Relaxed structures from a DFT study of HF adsorbed on Al-terminated Al3Ti(110)

They can include metastable forms and reference structures, such as a clean host or a free molecule. Learned potentials proposed many of the starting structures, and made any amorphous part.

A slab (Al66FHTi18), relaxed in rev-vdW-DF2 with the first 48 atoms held:
86
Lattice="10.842 0 0 -2.7105 12.9145 0 0 0 25" pbc="T T F"
Al 1.355 2.152 6
Al 4.066 2.152 6
Al 6.776 2.152 6
Al 9.487 2.152 6
Al -1.355 6.457 6
Al 1.355 6.457 6
Al 4.066 6.457 6
Al 6.776 6.457 6
Al -1.355 10.762 6
Al 1.355 10.762 6
Al 4.066 10.762 6
Al 6.776 10.762 6
Al 0 0 7.355
Ti 2.711 0 7.355
Al 5.421 0 7.355
Ti 8.132 0 7.355
Ti 0 4.305 7.355
Al 2.71 4.305 7.355
Ti 5.421 4.305 7.355
Al 8.132 4.305 7.355
Al 0 8.61 7.355
Ti 2.711 8.61 7.355
Al 5.421 8.61 7.355
Ti 8.131 8.61 7.355
Al 1.355 2.152 8.71
Al 4.066 2.152 8.71
Al 6.776 2.152 8.71
Al 9.487 2.152 8.71
Al -1.355 6.457 8.71
Al 1.355 6.457 8.71
Al 4.066 6.457 8.71
Al 6.776 6.457 8.71
Al -1.355 10.762 8.71
Al 1.355 10.762 8.71
Al 4.066 10.762 8.71
Al 6.776 10.762 8.71
Ti 0 0 10.066
Al 2.711 0 10.066
Ti 5.421 0 10.066
Al 8.132 0 10.066
Al 0 4.305 10.066
Ti 2.71 4.305 10.066
Al 5.421 4.305 10.066
Ti 8.132 4.305 10.066
Ti 0 8.61 10.066
Al 2.711 8.61 10.066
Ti 5.421 8.61 10.066
Al 8.131 8.61 10.066
Al 1.355 2.152 11.408
Al 4.066 2.152 11.408
Al 6.776 2.152 11.408
Al 9.487 2.152 11.408
Al -1.356 6.457 11.405
Al 1.355 6.456 11.408
Al 4.066 6.457 11.408
Al 6.777 6.457 11.406
Al -1.356 10.762 11.406
Al 1.355 10.763 11.408
Al 4.066 10.763 11.408
Al 6.777 10.762 11.405
Ti 8.132 -0.001 12.783
Ti 0 4.306 12.783
Ti 5.421 4.306 12.783
Ti 2.711 8.61 12.782
Ti 8.132 8.61 12.778
Ti 0 12.913 12.783
Al 5.421 -0.001 12.964
Al 2.71 4.306 12.964
Al 8.131 4.308 12.967
Al 0.002 8.61 12.961
Al 5.419 8.61 12.961
Al -2.71 12.912 12.967
Al 1.354 2.153 14.061
Al 4.066 2.152 14.062
Al 6.777 2.152 14.061
Al 9.487 2.152 14.062
Al -1.353 6.461 14.057
Al 1.356 6.459 14.063
Al 4.065 6.459 14.062
Al 6.774 6.461 14.058
Al -1.353 10.758 14.058
Al 1.356 10.761 14.062
Al 4.066 10.761 14.063
Al 6.775 10.758 14.057
H 8.138 8.597 15.801
F 8.138 8.599 16.751

A slab (Al66FHTi18), relaxed in rev-vdW-DF2 with the first 48 atoms held:
86
Lattice="10.842 0 0 -2.7105 12.9145 0 0 0 25" pbc="T T F"
Al 1.355 2.152 6
Al 4.066 2.152 6
Al 6.776 2.152 6
Al 9.487 2.152 6
Al -1.355 6.457 6
Al 1.355 6.457 6
Al 4.066 6.457 6
Al 6.776 6.457 6
Al -1.355 10.762 6
Al 1.355 10.762 6
Al 4.066 10.762 6
Al 6.776 10.762 6
Al 0 0 7.355
Ti 2.711 0 7.355
Al 5.421 0 7.355
Ti 8.132 0 7.355
Ti 0 4.305 7.355
Al 2.71 4.305 7.355
Ti 5.421 4.305 7.355
Al 8.132 4.305 7.355
Al 0 8.61 7.355
Ti 2.711 8.61 7.355
Al 5.421 8.61 7.355
Ti 8.131 8.61 7.355
Al 1.355 2.152 8.71
Al 4.066 2.152 8.71
Al 6.776 2.152 8.71
Al 9.487 2.152 8.71
Al -1.355 6.457 8.71
Al 1.355 6.457 8.71
Al 4.066 6.457 8.71
Al 6.776 6.457 8.71
Al -1.355 10.762 8.71
Al 1.355 10.762 8.71
Al 4.066 10.762 8.71
Al 6.776 10.762 8.71
Ti 0 0 10.066
Al 2.711 0 10.066
Ti 5.421 0 10.066
Al 8.132 0 10.066
Al 0 4.305 10.066
Ti 2.71 4.305 10.066
Al 5.421 4.305 10.066
Ti 8.132 4.305 10.066
Ti 0 8.61 10.066
Al 2.711 8.61 10.066
Ti 5.421 8.61 10.066
Al 8.131 8.61 10.066
Al 1.355 2.152 11.408
Al 4.066 2.152 11.408
Al 6.776 2.152 11.408
Al 9.487 2.152 11.408
Al -1.355 6.457 11.408
Al 1.356 6.457 11.406
Al 4.065 6.457 11.405
Al 6.776 6.456 11.408
Al -1.355 10.763 11.408
Al 1.356 10.762 11.406
Al 4.065 10.762 11.406
Al 6.776 10.763 11.408
Ti 2.711 -0.001 12.783
Ti 0 4.306 12.783
Ti 5.421 4.306 12.783
Ti 2.71 8.609 12.777
Ti 8.131 8.61 12.782
Ti 5.421 12.913 12.783
Al 0 -0.001 12.964
Al 2.71 4.307 12.967
Al 8.131 4.306 12.964
Al -0.002 8.61 12.96
Al 5.422 8.61 12.961
Al 2.71 12.912 12.967
Al 1.356 2.152 14.061
Al 4.066 2.152 14.062
Al 6.775 2.153 14.061
Al 9.487 2.152 14.062
Al -1.356 6.458 14.062
Al 1.353 6.461 14.058
Al 4.068 6.46 14.056
Al 6.777 6.459 14.063
Al -1.356 10.761 14.063
Al 1.353 10.758 14.057
Al 4.067 10.758 14.059
Al 6.776 10.761 14.062
H 2.718 8.557 15.797
F 2.724 8.576 16.747

A slab (Al66FHTi18), relaxed in rev-vdW-DF2 with the first 48 atoms held:
86
Lattice="10.842 0 0 -2.7105 12.9145 0 0 0 25" pbc="T T F"
Al 1.355 2.152 6
Al 4.066 2.152 6
Al 6.776 2.152 6
Al 9.487 2.152 6
Al -1.355 6.457 6
Al 1.355 6.457 6
Al 4.066 6.457 6
Al 6.776 6.457 6
Al -1.355 10.762 6
Al 1.355 10.762 6
Al 4.066 10.762 6
Al 6.776 10.762 6
Al 0 0 7.355
Ti 2.711 0 7.355
Al 5.421 0 7.355
Ti 8.132 0 7.355
Ti 0 4.305 7.355
Al 2.71 4.305 7.355
Ti 5.421 4.305 7.355
Al 8.132 4.305 7.355
Al 0 8.61 7.355
Ti 2.711 8.61 7.355
Al 5.421 8.61 7.355
Ti 8.131 8.61 7.355
Al 1.355 2.152 8.71
Al 4.066 2.152 8.71
Al 6.776 2.152 8.71
Al 9.487 2.152 8.71
Al -1.355 6.457 8.71
Al 1.355 6.457 8.71
Al 4.066 6.457 8.71
Al 6.776 6.457 8.71
Al -1.355 10.762 8.71
Al 1.355 10.762 8.71
Al 4.066 10.762 8.71
Al 6.776 10.762 8.71
Ti 0 0 10.066
Al 2.711 0 10.066
Ti 5.421 0 10.066
Al 8.132 0 10.066
Al 0 4.305 10.066
Ti 2.71 4.305 10.066
Al 5.421 4.305 10.066
Ti 8.132 4.305 10.066
Ti 0 8.61 10.066
Al 2.711 8.61 10.066
Ti 5.421 8.61 10.066
Al 8.131 8.61 10.066
Al 1.355 2.152 11.408
Al 4.066 2.152 11.408
Al 6.776 2.153 11.408
Al 9.487 2.152 11.408
Al -1.356 6.457 11.406
Al 1.355 6.456 11.408
Al 4.066 6.457 11.408
Al 6.776 6.457 11.406
Al -1.356 10.762 11.406
Al 1.355 10.763 11.408
Al 4.066 10.763 11.408
Al 6.776 10.763 11.405
Ti 2.71 -0.001 12.783
Ti 8.132 -0.001 12.783
Ti -0.001 4.306 12.783
Ti 5.421 4.306 12.783
Ti 2.71 8.61 12.782
Ti 8.131 8.61 12.778
Al 5.421 -0.001 12.964
Al 2.71 4.306 12.964
Al 8.131 4.308 12.967
Al 0.001 8.61 12.96
Al 5.419 8.61 12.961
Al -2.711 12.912 12.967
Al 1.354 2.153 14.061
Al 4.066 2.153 14.062
Al 6.777 2.152 14.061
Al 9.486 2.153 14.062
Al -1.354 6.462 14.057
Al 1.355 6.459 14.063
Al 4.065 6.459 14.062
Al 6.774 6.46 14.058
Al -1.354 10.758 14.058
Al 1.355 10.761 14.062
Al 4.065 10.761 14.063
Al 6.774 10.759 14.057
H 8.074 8.601 15.801
F 8.031 8.626 16.75
